Relaxed surfaces of NbRh4In3 (I4/mmm)

Miller indices refer to the conventional cell with roughly a = 4.3 Å, c = 14.4 Å. A slab's termination, or an adsorbate's site, needn't be the most stable one. Unless it was free, the lattice is the bulk crystal's, which may come from another functional.

A (114) slab (15 In, 5 Nb and 20 Rh atoms), relaxed in r2SCAN:
40
Lattice="6.0689 0 0 3.0344 9.3344 0 0 0 24.1026" pbc="T T F"
In 3.034 0.117 7.058
In 3.034 4.807 7.288
In 6.069 4.771 7.29
Rh 4.574 7.177 7.548
Rh 7.564 7.177 7.548
Nb 6.069 0.283 7.623
Rh 1.523 2.377 7.625
Rh 4.546 2.377 7.625
Nb 6.069 7.364 9.574
Rh 1.562 0.297 9.671
Rh 4.507 0.297 9.671
In 3.034 7.37 9.72
In 3.034 2.729 9.837
In 6.069 2.774 9.82
Rh 4.538 5.082 9.815
Rh 7.6 5.082 9.815
Rh 4.562 7.662 11.94
Rh 7.576 7.662 11.94
In 6.069 0.701 11.999
In 3.034 0.742 12.104
Nb 3.034 5.389 12.051
In 6.069 5.389 12.051
Rh 1.507 3.115 12.163
Rh 4.562 3.115 12.163
Rh 4.538 5.696 14.287
Rh 7.6 5.696 14.287
In 3.034 8.048 14.266
In 6.069 8.003 14.283
Rh 1.472 1.146 14.432
Rh 4.597 1.146 14.432
In 3.034 3.408 14.383
Nb 6.069 3.413 14.528
Nb 3.034 1.16 16.48
Rh 4.546 8.4 16.478
Rh 7.592 8.4 16.478
Rh 1.495 3.601 16.554
Rh 4.574 3.601 16.554
In 3.034 5.97 16.815
In 6.069 6.006 16.812
In 6.069 1.326 17.045

A (001) slab (6 In, 2 Nb and 8 Rh atoms), relaxed in r2SCAN:
16
Lattice="4.2913 0 0 0 4.2913 0 0 0 28.9331" pbc="T T F"
In 0 0 7.623
Rh 2.146 0 9.281
Rh 0 2.146 9.281
Nb 2.146 2.146 10.828
In 0 0 10.984
Rh 2.146 0 12.636
Rh 0 2.146 12.636
In 0 0 14.462
In 2.146 2.146 14.471
Rh 2.146 0 16.297
Rh 0 2.146 16.297
In 2.146 2.146 17.949
Nb 0 0 18.105
Rh 2.146 0 19.652
Rh 0 2.146 19.652
In 2.146 2.146 21.31

A (116) slab (18 In, 6 Nb and 24 Rh atoms), relaxed in r2SCAN:
48
Lattice="6.0689 0 0 0 11.5399 0 0 0 25.9942" pbc="T T F"
In 0 7.093 7.513
Rh 1.477 9.276 8.036
Rh 4.592 9.276 8.036
In 0 11.532 7.97
Nb 3.034 11.465 8.619
Rh 1.52 1.947 9.075
Rh 4.549 1.947 9.075
In 0 4.245 9.131
In 3.034 4.257 9.148
Rh 1.492 6.466 9.79
Rh 4.576 6.466 9.79
Nb 0 8.879 10.024
In 3.034 8.686 10.084
Rh 1.5 11.008 10.615
Rh 4.569 11.008 10.615
In 0 1.791 11.297
In 3.034 1.847 11.309
Rh 1.506 4.12 11.704
Rh 4.563 4.12 11.704
Nb 3.034 6.328 12.01
In 0 6.363 12.029
Rh 1.52 8.585 12.348
Rh 4.549 8.585 12.348
In 3.034 10.896 12.947
In 0 10.898 13.047
Rh 1.515 1.668 13.646
Rh 4.554 1.668 13.646
Nb 0 3.926 13.984
In 3.034 3.891 13.966
Rh 1.529 6.134 14.29
Rh 4.54 6.134 14.29
In 0 8.407 14.685
In 3.034 8.463 14.698
Rh 1.534 10.786 15.379
Rh 4.535 10.786 15.379
In 0 1.568 15.91
Nb 3.034 1.375 15.97
Rh 1.542 3.787 16.204
Rh 4.527 3.787 16.204
In 0 5.996 16.847
In 3.034 6.008 16.863
Rh 1.515 8.307 16.92
Rh 4.554 8.307 16.92
Nb 0 10.329 17.375
Rh 1.557 0.978 17.958
Rh 4.511 0.978 17.958
In 3.034 10.262 18.024
In 3.034 3.161 18.481

A (100) slab (15 In, 5 Nb and 20 Rh atoms), relaxed in r2SCAN:
40
Lattice="4.2913 0 0 0 14.1845 0 0 0 23.3627" pbc="T T F"
In 2.146 0 7.142
In 2.146 3.651 7.13
In 2.146 10.534 7.13
Rh 0 1.772 7.531
Rh 0 5.441 7.542
Nb 2.146 7.092 7.508
Rh 0 8.744 7.542
Rh 0 12.412 7.531
Nb 0 0 9.393
Rh 2.146 1.658 9.503
In 0 3.534 9.517
In 0 10.651 9.517
Rh 2.146 12.527 9.503
Rh 2.146 5.41 9.575
In 0 7.092 9.623
Rh 2.146 8.774 9.575
In 2.146 0 11.681
Rh 0 1.682 11.681
In 2.146 3.452 11.681
Rh 0 5.321 11.681
Nb 2.146 7.092 11.681
Rh 0 8.863 11.681
In 2.146 10.732 11.681
Rh 0 12.503 11.681
In 0 7.092 13.74
In 0 3.534 13.846
Rh 2.146 5.41 13.788
Rh 2.146 8.774 13.788
In 0 10.651 13.846
Rh 2.146 1.658 13.86
Rh 2.146 12.527 13.86
Nb 0 0 13.97
Rh 0 1.772 15.832
Rh 0 5.441 15.82
Rh 0 8.744 15.82
Rh 0 12.412 15.832
Nb 2.146 7.092 15.855
In 2.146 0 16.221
In 2.146 3.651 16.233
In 2.146 10.534 16.233
